Relaxed structures from a DFT study of these cases:
- a single Ru adatom on bare AlN(10-10)
- a 2-atom Ru cluster on bare AlN(10-10)
- a 3-atom Ru cluster on bare AlN(10-10)
- a 4-atom Ru cluster on bare AlN(10-10)
- a 5-atom Ru cluster on bare AlN(10-10)
- a 6-atom Ru cluster on bare AlN(10-10)

They can include metastable forms and reference structures, such as a clean host or a free molecule. Learned potentials proposed many of the starting structures, and made any amorphous part.

A slab (Al48N48Ru6), relaxed in rev-vdW-DF2 with the first 48 atoms held:
102
Lattice="10.556 0 0 -4.6852 8.7729 0 0 0 27.4" pbc="T T F"
N 8.3 0.931 2
N 0.482 2.393 2
N 3.22 3.856 2
N 5.958 5.318 2
N -1.861 6.78 2
N 0.877 8.242 2
Al 1.306 0.851 2.201
Al 4.044 2.313 2.201
Al 6.782 3.775 2.201
Al -1.037 5.237 2.201
Al 1.701 6.699 2.201
Al 4.439 8.161 2.201
Al 6.656 0.716 2.763
N 3.024 0.928 2.84
Al -1.162 2.178 2.763
N 5.762 2.39 2.84
Al 1.576 3.64 2.763
N -2.057 3.853 2.84
Al 4.313 5.102 2.763
N 0.681 5.315 2.84
Al -3.505 6.564 2.763
N 3.419 6.777 2.84
Al -0.767 8.026 2.763
N -4.399 8.239 2.84
N 6.92 0.221 4.64
N -0.898 1.683 4.64
N 1.84 3.146 4.64
N 4.577 4.608 4.64
N -3.241 6.07 4.64
N -0.503 7.532 4.64
Al -0.01 0.019 4.68
Al 2.728 1.482 4.68
Al 5.466 2.944 4.68
Al -2.352 4.406 4.68
Al 0.386 5.868 4.68
Al 3.124 7.33 4.68
Al 5.277 0.003 5.512
N 1.644 0.218 5.535
Al 8.015 1.465 5.512
N 4.381 1.681 5.535
Al 0.197 2.927 5.512
N 7.119 3.143 5.535
Al 2.935 4.389 5.512
N -0.699 4.605 5.535
Al 5.672 5.852 5.512
N 2.039 6.067 5.535
Al -2.146 7.314 5.512
N 4.776 7.529 5.535
N 8.288 0.95 7.338
N 0.474 2.413 7.338
N 3.208 3.875 7.336
N 5.94 5.333 7.303
N -1.864 6.803 7.303
N 0.868 8.263 7.336
Al 1.369 0.74 7.358
Al 4.108 2.195 7.369
Al 6.845 3.66 7.356
Al -0.977 5.12 7.356
Al 1.763 6.58 7.368
Al 4.496 8.047 7.359
Al -3.534 6.618 8.149
Al 6.646 0.736 8.219
Al -1.167 2.186 8.216
Al 1.564 3.66 8.218
Al 4.304 5.141 8.207
Al -0.794 8.055 8.207
N 3 0.958 8.267
N 5.764 2.41 8.263
N -2.055 3.849 8.255
N 0.663 5.324 8.263
N 3.407 6.814 8.267
N -4.427 8.29 8.254
N -3.23 6.05 9.858
N 4.581 4.574 10.005
N -0.477 7.51 10.005
N 6.947 0.21 10.09
N -0.889 1.665 10.095
Al 5.451 2.909 10.121
N 1.834 3.116 10.09
Al -2.358 4.417 10.07
Al 0.423 5.861 10.121
Al -4.66 8.726 10.146
Al 2.743 1.421 10.158
Al 3.165 7.284 10.158
Al 5.208 0.093 10.726
Al 2.898 4.497 10.726
Al 7.962 1.575 10.793
Al 0.135 3.033 10.793
Al 5.738 5.824 10.831
Al -2.159 7.244 10.831
N 4.392 1.657 10.931
N 2.053 6.045 10.931
N 1.674 0.153 10.969
N 7.109 3.164 11
N -0.711 4.625 11
N 4.814 7.468 10.969
Ru 6.869 4.558 12.726
Ru -1.735 5.599 12.726
Ru 5.599 6.929 13.017
Ru -3.001 7.976 13.017
Ru 6.279 5.606 14.825
Ru -2.276 6.675 14.824
